Relaxed structures from a DFT study of the reaction Si-N + CH3OH → Si-OCH3 + H-N of one molecule with one Si-N bond in hydrogenated amorphous silicon nitride (SiN:H) with 20% H (modelled as Si44N62H26)

They can include metastable forms, forms that only their symmetry keeps from distorting, and reference structures, such as a clean host or a free molecule. Many lattices were held, and may come from another functional. Learned potentials proposed many of the starting structures, and made any amorphous part.

A cell of the film after the reaction (1 C, 30 H, 62 N, 1 O and 44 Si atoms), relaxed in r2SCAN+rVV10:
138
Lattice="10.9457 0.0126 0.1342 0.0137 10.8447 -0.291 0.1327 -0.2902 11.6509" pbc="T T T"
Si 2.06 7.52 -0.105
Si 4.74 0.863 0.045
N 9.889 9.277 -0.023
N 3.554 6.571 0.106
N 4.468 4.13 0.222
N 9.427 6.503 0.33
N 0.955 3.166 0.406
N 6.515 6.663 0.351
H 1.936 2.844 0.482
Si 6.109 3.429 0.531
Si 7.903 5.72 0.804
H 7.994 0.095 0.937
Si 0.08 1.766 0.974
Si 10.15 7.942 1.07
N 1.186 0.414 1.217
N 0.961 7.623 1.21
N 5.061 8.83 1.155
Si 3.762 5.383 1.337
H 1.698 4.391 1.41
N 4.579 0.682 1.744
Si 5.86 7.435 1.754
H 3.133 2.792 1.991
N 2.297 4.958 2.044
H 9.071 2.19 2.341
N 5.812 3.245 2.268
H 9.403 8.061 2.314
Si 4.413 10.008 2.26
N 4.953 6.09 2.439
H 7.503 8.855 2.352
N 10.068 2.095 2.549
N 7.587 5.305 2.463
Si 1.479 10.634 2.484
Si 4.352 2.241 2.558
N 2.787 9.511 2.588
Si 1.576 8.185 2.738
H 8.342 4.694 2.795
N 6.959 8.168 2.886
N 0.38 9.401 2.992
Si 5.912 4.787 3.171
H 10.911 5.131 3.38
Si 1.439 5.148 3.485
N 1.192 1.101 3.8
N 5.252 10.204 3.795
N 1.786 6.874 3.867
Si 10.452 1.47 4.126
O 4.552 4.211 4.119
N 3.869 1.74 4.15
H 9.384 7.541 4.223
Si 6.284 8.923 4.275
N 9.303 0.166 4.415
Si 10.382 9.644 4.471
N 1.636 3.755 4.563
H 7.685 5.147 4.622
H 4.796 7.164 4.586
Si 2.258 2.085 4.748
H 1.656 7.192 4.829
Si 5.153 0.903 4.917
N 6.724 4.936 4.908
N 6.734 1.656 4.961
N 9.683 8.183 4.958
H 3.382 5.63 5.091
N 5.568 7.585 5.115
H 0.838 3.755 5.205
C 4.037 4.773 5.29
N 7.354 9.61 5.411
Si 7.934 0.399 5.481
Si 6.889 3.251 5.72
H 9.011 4.358 5.698
N 10.667 1.99 5.794
N 0.331 10.035 5.752
N 8.538 3.484 5.889
H 3.47 4.039 5.866
H 3.15 9.717 5.88
H 4.797 5.093 5.981
Si 6.444 6.421 6.005
Si 8.483 8.457 6.139
N 2.118 1.345 6.401
H 0.257 9.321 6.472
Si 0.512 0.772 6.641
N 4.745 0.918 6.558
N 7.989 6.878 6.575
H 5.277 8.993 6.792
Si 3.262 0.161 6.883
Si 9.428 2.415 6.85
N 8.425 0.976 7.04
H 9.978 5.345 7.019
H 2.897 6.708 7.238
N 6.089 3.32 7.275
N 5.689 6.089 7.476
N 9.001 9.142 7.593
Si 8.929 6.013 7.833
N 5.213 8.844 7.794
Si 5.255 1.928 7.875
H 9.975 3.108 8.006
H 1.059 5.407 7.966
N 3.145 6.77 8.228
Si 9.003 -0.069 8.325
N 10.604 0.593 8.335
Si 6.294 4.747 8.327
Si 4.801 7.295 8.369
H 8.637 8.617 8.39
H 7.771 2.517 8.465
N 3.349 -0.033 8.59
Si 5.013 10.245 8.741
N 6.079 0.708 8.753
N 7.958 4.941 8.774
H 10.346 7.626 8.832
N 4.094 2.539 9.043
Si 1.976 5.813 9.054
N 9.727 6.862 9.091
H 1.537 9.659 9.135
N 8.034 2.408 9.438
Si 2.944 1.365 9.521
N 1.352 2.018 9.516
N 5.346 4.826 9.722
Si 0.239 0.759 9.78
N 1.075 10.157 9.894
N 8.329 -0.203 9.98
Si 7.147 1.078 10.028
N 2.399 4.41 10
N 5.187 7.483 10.009
Si 8.601 3.857 10.06
Si 4.038 3.843 10.163
N 10.361 4.264 10.206
N 1.094 6.661 10.301
Si 0.981 3.448 10.4
N 5.27 10.044 10.444
Si 10.406 6.021 10.468
Si 5.318 6.081 10.916
H 10.839 9.051 10.995
N 3.261 0.862 11.136
Si 4.648 8.642 11.153
N 2.92 8.794 11.229
Si 2.182 10.351 11.208
Si 9.149 10.431 11.236
N 10.22 0.987 11.378
N 6.217 1.613 11.391
N 7.761 3.946 11.597

A cell of the film after the gas was taken out (26 H, 62 N and 44 Si atoms), relaxed in r2SCAN+rVV10:
132
Lattice="10.9457 0.0126 0.1342 0.0137 10.8447 -0.291 0.1327 -0.2902 11.6509" pbc="T T T"
Si 2.105 7.452 -0.13
N 9.96 9.213 -0.053
N 3.591 6.472 0.122
N 4.531 4.037 0.194
N 9.49 6.454 0.251
N 6.551 6.576 0.32
N 0.824 3.203 0.383
Si 6.175 3.36 0.479
Si 7.99 5.671 0.719
H 8.047 0.007 0.904
Si 0.133 1.746 0.948
Si 10.208 7.872 1.024
H 1.407 3.694 1.064
N 5.088 8.728 1.134
N 1.227 0.374 1.206
N 1.024 7.519 1.222
Si 3.858 5.258 1.318
H 1.658 5.457 1.51
N 4.662 0.62 1.728
Si 5.905 7.34 1.734
H 3.251 2.771 1.978
N 2.345 4.932 2.074
Si 4.469 9.935 2.226
N 5.902 3.218 2.264
H 9.475 7.985 2.28
H 7.542 8.779 2.325
H 9.173 2.256 2.36
N 7.791 5.308 2.412
N 5.075 5.904 2.431
Si 4.464 2.172 2.525
N 2.837 9.489 2.544
Si 1.546 10.639 2.483
N 10.159 2.07 2.553
Si 1.65 8.169 2.735
H 8.631 5.034 2.92
N 6.992 8.095 2.856
N 0.458 9.384 3.002
Si 6.26 4.759 3.063
H 0.185 5.001 3.475
Si 1.663 5.132 3.641
N 1.32 1.157 3.781
N 5.257 10.12 3.772
N 1.939 6.885 3.907
Si 10.539 1.455 4.12
N 4.037 1.824 4.163
H 9.482 7.482 4.208
Si 6.29 8.831 4.244
N 9.382 0.133 4.394
Si 10.429 9.606 4.471
H 4.706 7.142 4.565
Si 2.407 2.095 4.791
N 2.14 3.868 4.782
N 6.29 4.688 4.816
Si 5.218 0.813 4.902
N 6.774 1.552 4.91
H 1.823 7.253 4.854
N 9.733 8.136 4.949
N 5.555 7.477 5.033
N 7.382 9.539 5.341
Si 7.981 0.334 5.43
H 8.904 4.321 5.422
Si 6.816 3.195 5.615
H 1.713 4.079 5.691
N 0.372 10.037 5.739
N 10.728 2.018 5.765
N 8.476 3.468 5.761
Si 6.366 6.193 5.84
H 3.13 9.644 5.863
Si 8.464 8.35 6.081
N 2.183 1.313 6.403
N 7.928 6.755 6.45
N 4.789 0.794 6.538
H 0.327 9.328 6.467
Si 0.546 0.782 6.629
Si 9.405 2.435 6.733
H 5.401 8.911 6.772
Si 3.291 0.076 6.876
H 9.968 5.259 6.932
N 8.48 0.936 6.979
N 6.116 3.199 7.239
H 2.964 6.527 7.181
N 5.614 5.936 7.352
N 8.967 9.077 7.532
Si 8.908 5.927 7.726
N 5.267 8.749 7.766
Si 5.294 1.826 7.852
H 9.915 3.079 7.932
H 1.084 5.327 7.945
Si 6.277 4.645 8.246
N 3.155 6.705 8.17
Si 9.048 -0.125 8.263
N 10.647 0.54 8.317
Si 4.827 7.189 8.297
H 8.592 8.582 8.344
H 7.813 2.412 8.417
N 3.389 -0.122 8.582
N 6.123 0.612 8.738
N 7.944 4.877 8.703
H 10.307 7.589 8.719
Si 5.059 10.148 8.719
N 4.131 2.441 9.029
Si 2.012 5.746 9.02
N 9.735 6.791 8.984
H 1.589 9.593 9.127
N 8.056 2.343 9.4
Si 2.981 1.277 9.524
N 1.393 1.949 9.533
N 5.37 4.739 9.68
N 8.41 10.574 9.654
Si 0.276 0.693 9.765
N 1.124 10.095 9.881
Si 7.206 0.999 9.997
Si 8.628 3.806 9.976
N 2.435 4.349 9.978
N 5.179 7.38 9.963
Si 4.064 3.754 10.13
N 10.383 4.225 10.09
N 1.131 6.604 10.268
Si 1.006 3.395 10.386
Si 10.434 5.973 10.359
N 5.328 9.949 10.429
Si 5.352 5.988 10.874
H 10.905 8.992 10.957
N 3.322 0.767 11.126
Si 4.683 8.552 11.12
N 2.956 8.72 11.219
Si 2.221 10.291 11.205
Si 9.211 10.368 11.207
N 10.272 0.923 11.363
N 6.282 1.53 11.375
N 7.81 3.89 11.545
Si 4.932 0.491 11.665

A cell of the film with the gas or its products, at a minimum along the reaction's path (1 C, 30 H, 62 N, 1 O and 44 Si atoms), relaxed in r2SCAN+rVV10:
138
Lattice="11.3956 -0.1484 0.1518 -0.1483 11.091 -0.0746 0.1514 -0.0749 10.7624" pbc="T T T"
N 1.452 4.806 0.086
N 7.62 5.735 0.199
Si 8.583 2.488 0.339
N 1.512 10.557 0.308
N 5.571 4.053 0.434
N 5.963 10.292 0.446
N 9.796 1.283 0.547
Si 3.767 7.264 0.51
H 2.475 10.66 0.627
Si 10.986 2.487 0.699
N 9.73 3.735 0.844
N 7.191 1.768 1.047
Si 6.607 6.962 0.95
H 3.575 5.947 1.121
N 0.653 7.475 1.052
Si 7.49 9.788 1.099
Si 0.656 9.316 1.213
N 10.482 9.917 1.322
N 3.253 3.186 1.423
Si 8.775 5.066 1.411
H 3.439 8.326 1.487
Si 1.662 3.936 1.556
N 7.567 8.188 1.683
N 0.645 2.518 1.852
Si 5.937 4.505 2.133
N 9.589 6.335 2.234
N 5.745 6.225 2.282
N 8.018 10.814 2.421
N 7.668 4.304 2.526
N 0.615 4.916 2.537
Si 11.325 6.336 2.466
H 5.046 0.15 2.581
Si 7.172 1.194 2.701
Si 4.063 2.271 2.757
N 1.245 9.322 2.817
Si 9.711 10.409 2.807
N 5.376 1.08 2.854
Si 8.648 7.648 2.977
N 2.677 1.27 3.134
H 1.618 10.229 3.068
Si 0.935 1.587 3.226
N 4.979 3.705 3.398
N 9.749 8.852 3.566
N 11.153 0.208 3.706
H 5.134 8.386 3.692
H 2.946 0.559 3.809
Si 5.791 7.063 3.821
N 0.157 7.1 3.874
Si 0.008 8.763 3.893
N 7.862 2.075 4.067
Si 8.197 3.839 4.118
Si 0.147 4.197 4.06
N 7.484 7.271 4.202
N 0.519 2.603 4.555
N 9.836 4.374 4.719
Si 5.341 4.448 4.95
N 1.425 4.937 4.972
N 4.881 6.156 5.042
H 7.805 6.813 5.053
H 3.085 2.632 5.221
N 7.043 4.496 5.218
Si 0.989 6.527 5.223
H 4.311 1.307 5.267
Si 10.948 -0.172 5.396
N 9.225 0.027 5.373
N 0.245 9.513 5.424
N 2.324 7.518 5.532
H 6.769 10.25 5.55
O 2.326 0.771 5.581
Si 7.966 1.241 5.608
C 3.384 1.704 5.703
H 1.758 4.502 5.831
H 8.682 10.361 5.849
N 6.838 0.027 6.159
Si 3.758 6.794 6.222
Si 1.734 8.99 6.244
H 2.815 9.949 6.196
Si 0.479 2.437 6.268
H 5.361 2.682 6.428
N 4.905 3.595 6.388
Si 10.112 4.947 6.407
H 2.093 0.447 6.466
N 11.186 6.341 6.643
H 3.563 1.899 6.745
N 11.415 0.663 6.813
N 7.729 2.506 6.876
Si 7.282 4.218 6.929
H 4.146 10.975 6.947
H 1.741 2.712 6.979
N 10.901 3.556 7.083
H 9.563 9.192 7.076
N 8.66 5.218 7.25
N 3.411 5.473 7.311
N 4.159 8.032 7.367
H 5.139 8.242 7.576
N 9.166 9.892 7.706
Si 6.262 10.883 7.739
N 4.826 0.338 7.763
H 8.537 6.06 7.806
H 11.364 3.873 7.942
Si 4.508 4.306 7.924
Si 0.072 7.416 7.938
N 1.484 8.47 7.89
Si 10.428 0.104 8.123
H 2.889 5.873 8.094
H 2.421 1.413 8.17
H 10.157 2.322 8.203
H 1.407 4.303 8.315
H 10.318 8.104 8.315
N 6.204 4.599 8.376
N 9.628 1.504 8.539
Si 8.051 2.023 8.496
N 6.504 9.313 8.526
N 2.445 0.547 8.707
Si 3.044 8.356 8.683
Si 8.196 9.123 8.901
H 8.393 7.658 8.953
N 7.048 0.797 9.065
Si 4.005 0.211 9.235
N 3.634 3.534 9.261
N 0.197 6.357 9.25
N 11.11 10.651 9.441
Si 1.891 3.658 9.519
H 10.748 5.683 9.631
N 3.921 9.605 9.586
N 8.047 3.206 9.712
Si 1.26 0.503 9.898
N 2.812 7.158 9.914
N 0.938 2.268 10.015
Si 6.917 4.451 9.994
Si 5.524 9.121 9.986
N 4.733 1.278 10.449
N 8.579 9.86 10.398
Si 1.346 6.432 10.488
Si 6.38 0.778 10.69
Si 4.373 2.984 10.749
N 5.542 7.526 10.655
Si 10.019 10.658 10.75

A cell of the film with the gas or its products, at a minimum along the reaction's path (1 C, 30 H, 62 N, 1 O and 44 Si atoms), relaxed in r2SCAN+rVV10:
138
Lattice="11.3956 -0.1484 0.1518 -0.1483 11.091 -0.0746 0.1514 -0.0749 10.7624" pbc="T T T"
N 1.43 4.78 0.088
N 7.592 5.704 0.2
Si 8.564 2.475 0.343
N 5.551 4.031 0.436
N 5.961 10.269 0.448
N 1.498 10.546 0.352
N 9.775 1.268 0.522
Si 3.744 7.243 0.513
Si 10.963 2.474 0.688
H 2.464 10.641 0.664
N 9.704 3.718 0.856
Si 6.581 6.932 0.957
N 7.181 1.76 1.055
H 3.551 5.923 1.117
N 0.632 7.453 1.065
Si 7.479 9.761 1.104
Si 0.64 9.294 1.233
N 10.469 9.902 1.321
N 3.224 3.157 1.42
Si 8.745 5.045 1.422
H 3.42 8.298 1.499
Si 1.639 3.917 1.556
N 7.541 8.161 1.688
N 0.612 2.505 1.848
Si 5.904 4.485 2.141
N 9.561 6.312 2.243
N 5.713 6.204 2.289
N 8 10.799 2.424
N 7.636 4.291 2.546
N 0.596 4.898 2.544
Si 11.298 6.316 2.478
H 5.018 0.132 2.658
Si 7.15 1.181 2.701
N 5.359 1.081 2.829
Si 4.028 2.249 2.756
N 1.198 9.298 2.846
Si 9.691 10.384 2.795
Si 8.613 7.622 2.986
N 2.636 1.232 3.136
H 1.602 10.19 3.099
Si 0.906 1.566 3.207
N 4.935 3.691 3.4
N 9.706 8.837 3.565
N 11.107 0.206 3.707
H 5.107 8.368 3.695
H 2.992 0.499 3.756
Si 5.751 7.041 3.832
N 0.11 7.077 3.892
Si -0.046 8.739 3.912
N 7.831 2.056 4.077
Si 8.15 3.822 4.141
Si 0.141 4.182 4.071
N 7.449 7.238 4.209
N 0.543 2.583 4.555
N 9.813 4.338 4.738
Si 5.257 4.422 4.967
N 1.409 4.944 4.982
N 4.826 6.146 5.053
H 7.771 6.807 5.073
O 4.1 0.156 5.201
H 3.279 2.098 5.171
Si 0.965 6.534 5.243
N 6.969 4.451 5.253
Si 10.924 -0.164 5.4
N 9.218 0.057 5.447
H 5.052 0.349 5.351
N 0.162 9.5 5.436
Si 7.949 1.238 5.621
N 2.276 7.559 5.558
H 6.834 10.22 5.583
C 3.276 1.176 5.744
H 2.269 0.764 5.757
H 1.79 4.499 5.815
H 8.717 10.427 6.002
N 6.811 0.004 6.162
Si 3.714 6.819 6.24
Si 0.525 2.444 6.269
N 4.688 3.534 6.343
Si 1.655 9.031 6.288
H 2.596 10.114 6.283
H 5.149 2.621 6.375
Si 10.109 4.921 6.416
N 0.111 0.801 6.643
H 3.574 1.431 6.75
N 11.159 6.327 6.659
N 7.708 2.482 6.887
H 1.845 2.697 6.889
Si 7.278 4.187 6.947
H 4.181 10.808 7.044
N 10.931 3.543 7.091
H 9.593 9.161 7.097
N 8.655 5.179 7.264
N 3.402 5.511 7.358
N 4.108 8.079 7.369
H 5.09 8.264 7.588
N 9.189 9.87 7.714
N 4.84 0.253 7.825
H 8.531 6.028 7.81
Si 6.28 10.844 7.775
H 11.388 3.87 7.949
Si 4.452 4.269 7.903
N 1.433 8.456 7.926
H 2.353 1.164 8.019
Si 0.043 7.384 7.965
Si 10.473 0.092 8.112
H 10.153 2.316 8.111
H 2.956 5.926 8.18
H 1.411 4.276 8.313
N 6.165 4.536 8.348
H 10.283 8.057 8.351
N 9.65 1.492 8.478
Si 8.065 1.993 8.499
N 6.516 9.271 8.538
Si 3.002 8.363 8.706
N 2.45 0.49 8.771
Si 8.21 9.09 8.909
H 8.402 7.625 8.953
N 7.078 0.765 9.085
Si 4.004 0.177 9.282
N 3.617 3.511 9.268
N 0.166 6.316 9.267
N 11.11 10.635 9.449
Si 1.88 3.627 9.521
N 3.91 9.57 9.637
N 8.038 3.183 9.707
H 10.719 5.645 9.656
Si 1.257 0.484 9.927
N 2.783 7.14 9.921
N 0.919 2.247 10.017
Si 6.888 4.416 9.985
Si 5.519 9.088 9.997
N 8.577 9.823 10.407
N 4.739 1.262 10.466
Si 1.322 6.406 10.498
Si 6.379 0.758 10.702
N 5.522 7.494 10.659
Si 10.008 10.639 10.745
Si 4.355 2.961 10.751

A cell of the film with the gas or its products, at a minimum along the reaction's path (1 C, 30 H, 62 N, 1 O and 44 Si atoms), relaxed in r2SCAN+rVV10:
138
Lattice="11.3956 -0.1484 0.1518 -0.1483 11.091 -0.0746 0.1514 -0.0749 10.7624" pbc="T T T"
N 1.448 4.823 0.066
N 7.613 5.748 0.206
N 1.502 10.586 0.311
Si 8.557 2.508 0.371
N 5.568 4.072 0.439
N 9.775 1.302 0.497
Si 3.751 7.286 0.508
N 5.954 10.306 0.468
Si 10.972 2.509 0.651
H 2.452 10.718 0.659
N 9.716 3.749 0.852
Si 6.594 6.969 0.961
N 7.177 1.782 1.084
H 3.556 5.97 1.119
N 0.656 7.49 1.051
Si 7.476 9.797 1.123
Si 0.661 9.326 1.208
N 10.481 9.92 1.322
N 3.249 3.208 1.431
Si 8.768 5.084 1.419
Si 1.649 3.943 1.532
H 3.421 8.35 1.482
N 7.549 8.197 1.701
N 0.638 2.512 1.792
Si 5.934 4.514 2.143
N 9.583 6.356 2.233
N 5.734 6.233 2.29
N 8.02 10.826 2.441
N 7.668 4.32 2.542
N 0.591 4.921 2.501
Si 11.32 6.346 2.455
H 5.037 0.152 2.612
Si 7.158 1.204 2.734
Si 4.054 2.272 2.766
N 1.236 9.331 2.816
Si 9.712 10.405 2.793
N 5.367 1.082 2.882
Si 8.637 7.656 2.987
N 2.667 1.223 3.057
H 1.606 10.236 3.072
Si 0.938 1.584 3.168
N 4.988 3.711 3.408
N 9.735 8.866 3.578
N 11.134 0.215 3.69
H 5.137 8.401 3.693
H 2.921 0.537 3.762
Si 5.787 7.075 3.826
N 0.154 7.102 3.869
Si -0.002 8.76 3.885
Si 0.149 4.205 4.027
N 7.849 2.087 4.092
Si 8.202 3.855 4.136
N 7.479 7.275 4.211
N 0.54 2.619 4.468
N 9.849 4.368 4.712
N 1.473 4.943 4.898
Si 5.34 4.46 4.965
N 4.885 6.173 5.049
H 7.798 6.792 5.049
H 3.429 2.449 5.054
N 7.052 4.521 5.25
Si 1.021 6.522 5.198
H 4.064 0.788 5.26
Si 10.975 -0.172 5.376
N 0.232 9.51 5.411
N 9.308 0.167 5.534
N 2.339 7.545 5.505
O 2.038 1.052 5.619
Si 7.964 1.278 5.644
C 3.339 1.525 5.637
H 6.919 10.222 5.617
H 1.8 4.512 5.764
Si 0.839 2.338 6.147
H 2.735 10.102 6.103
H 8.805 10.561 6.123
N 6.89 0.005 6.191
Si 3.767 6.827 6.223
Si 1.759 9.026 6.205
H 5.295 2.686 6.415
N 4.847 3.604 6.378
Si 10.21 4.826 6.415
H 3.623 1.784 6.648
N 11.259 6.256 6.643
N 0.13 0.693 6.77
N 7.678 2.515 6.901
H 4.32 -0.087 7.046
H 1.038 0.26 6.983
H 1.925 2.847 7.039
N 11.043 3.396 6.968
Si 7.32 4.229 6.952
H 9.58 9.16 7.13
N 8.773 5.104 7.304
N 3.436 5.528 7.335
N 4.148 8.097 7.346
H 5.128 8.295 7.57
N 9.147 9.858 7.738
N 4.857 0.354 7.791
H 8.686 5.979 7.817
Si 6.285 10.882 7.768
H 10.133 2.284 7.863
H 11.42 3.654 7.886
Si 4.511 4.325 7.917
Si 0.096 7.404 7.891
N 1.486 8.506 7.856
H 2.447 1.366 8.105
H 2.948 5.936 8.135
Si 10.368 0.087 8.18
H 10.311 8.064 8.187
H 1.393 4.369 8.309
N 9.633 1.54 8.406
N 6.217 4.62 8.368
Si 8.049 2.034 8.511
N 6.501 9.306 8.553
N 2.449 0.549 8.715
Si 3.037 8.393 8.675
Si 8.181 9.09 8.939
H 8.395 7.629 8.993
N 7.083 0.787 9.104
Si 4.01 0.229 9.248
N 3.639 3.559 9.261
N 0.18 6.415 9.256
Si 1.891 3.686 9.487
N 11.097 10.66 9.461
H 10.756 5.689 9.591
N 3.917 9.623 9.601
N 8.032 3.204 9.734
Si 1.257 0.534 9.898
N 2.802 7.187 9.902
N 0.923 2.294 9.967
Si 6.913 4.464 9.997
Si 5.514 9.134 10.007
N 8.572 9.85 10.422
N 4.736 1.3 10.46
Si 1.341 6.451 10.478
Si 6.377 0.793 10.714
N 5.531 7.538 10.667
Si 4.367 3.007 10.755
Si 10.005 10.663 10.766

A cell of the film after the reaction (1 C, 30 H, 62 N, 1 O and 44 Si atoms), relaxed in r2SCAN+rVV10:
138
Lattice="11.3956 -0.1484 0.1518 -0.1483 11.091 -0.0746 0.1514 -0.0749 10.7624" pbc="T T T"
N 1.451 4.818 0.068
N 7.616 5.746 0.206
N 1.502 10.583 0.309
Si 8.56 2.504 0.369
N 5.569 4.068 0.439
N 9.777 1.298 0.497
Si 3.754 7.282 0.505
N 5.954 10.304 0.467
H 2.457 10.709 0.648
Si 10.974 2.505 0.654
N 9.718 3.745 0.852
Si 6.597 6.967 0.96
N 0.658 7.486 1.049
N 7.179 1.779 1.081
H 3.56 5.966 1.115
Si 7.477 9.794 1.121
Si 0.663 9.323 1.206
N 10.482 9.916 1.32
N 3.251 3.2 1.432
Si 8.771 5.081 1.417
Si 1.652 3.939 1.534
H 3.423 8.346 1.48
N 7.552 8.195 1.699
N 0.641 2.507 1.794
Si 5.936 4.511 2.141
N 9.586 6.353 2.232
N 5.737 6.23 2.289
N 8.022 10.824 2.439
N 7.67 4.317 2.539
N 0.594 4.916 2.504
Si 11.322 6.342 2.455
H 5.037 0.149 2.614
Si 7.16 1.202 2.732
Si 4.056 2.27 2.768
N 1.239 9.328 2.813
Si 9.714 10.401 2.79
N 5.369 1.08 2.882
Si 8.64 7.654 2.986
N 2.67 1.226 3.075
H 1.614 10.233 3.067
Si 0.938 1.583 3.173
N 4.99 3.708 3.408
N 9.738 8.863 3.577
N 11.136 0.211 3.69
H 5.138 8.398 3.689
H 2.917 0.55 3.792
Si 5.79 7.074 3.824
N 0.156 7.1 3.868
Si 0.002 8.758 3.882
Si 0.149 4.202 4.031
N 7.852 2.086 4.089
Si 8.206 3.853 4.132
N 7.482 7.275 4.21
N 0.535 2.614 4.475
N 9.85 4.369 4.71
N 1.472 4.939 4.903
Si 5.348 4.46 4.962
N 4.889 6.17 5.047
H 7.8 6.791 5.047
H 3.369 2.525 5.081
N 7.058 4.523 5.243
Si 1.02 6.519 5.198
H 4.082 0.89 5.262
Si 10.972 -0.178 5.373
N 0.235 9.508 5.409
N 9.305 0.161 5.53
N 2.34 7.541 5.505
O 2.046 1.062 5.641
Si 7.964 1.278 5.641
H 6.914 10.223 5.612
C 3.326 1.589 5.653
H 1.795 4.511 5.772
H 2.739 10.098 6.095
H 8.8 10.555 6.117
N 6.888 0.006 6.188
Si 0.827 2.337 6.156
Si 3.769 6.822 6.221
Si 1.762 9.024 6.203
H 5.313 2.684 6.421
N 4.877 3.608 6.384
Si 10.204 4.828 6.415
N 11.255 6.257 6.642
H 3.608 1.842 6.666
N 0.125 0.688 6.767
N 7.679 2.515 6.898
Si 7.313 4.229 6.948
H 4.313 -0.073 7.035
H 1.035 0.259 6.983
N 11.031 3.397 6.972
H 1.9 2.847 7.064
H 9.579 9.153 7.126
N 8.766 5.109 7.299
N 3.437 5.521 7.33
N 4.149 8.091 7.345
H 5.129 8.291 7.568
N 9.145 9.851 7.734
N 4.852 0.359 7.784
H 8.679 5.98 7.818
Si 6.28 10.883 7.763
H 10.13 2.279 7.866
H 11.408 3.656 7.891
Si 4.516 4.324 7.921
Si 0.098 7.402 7.892
N 1.488 8.504 7.854
H 2.441 1.356 8.095
H 2.942 5.926 8.127
Si 10.364 0.08 8.178
H 10.313 8.062 8.197
H 1.39 4.37 8.313
N 9.629 1.533 8.405
N 6.219 4.623 8.373
Si 8.047 2.032 8.509
N 6.499 9.307 8.549
N 2.447 0.544 8.713
Si 3.038 8.39 8.673
Si 8.178 9.088 8.935
H 8.39 7.626 8.991
N 7.078 0.787 9.1
Si 4.009 0.228 9.243
N 3.64 3.557 9.261
N 0.185 6.41 9.254
Si 1.891 3.682 9.487
N 11.096 10.656 9.458
H 10.757 5.69 9.593
N 3.918 9.622 9.597
N 8.034 3.202 9.733
Si 1.256 0.53 9.895
N 2.805 7.184 9.9
N 0.924 2.291 9.968
Si 6.916 4.462 9.998
Si 5.514 9.133 10.005
N 8.572 9.848 10.418
N 4.735 1.296 10.459
Si 1.345 6.447 10.478
Si 6.376 0.79 10.712
N 5.533 7.536 10.666
Si 4.368 3.003 10.754
Si 10.005 10.659 10.764
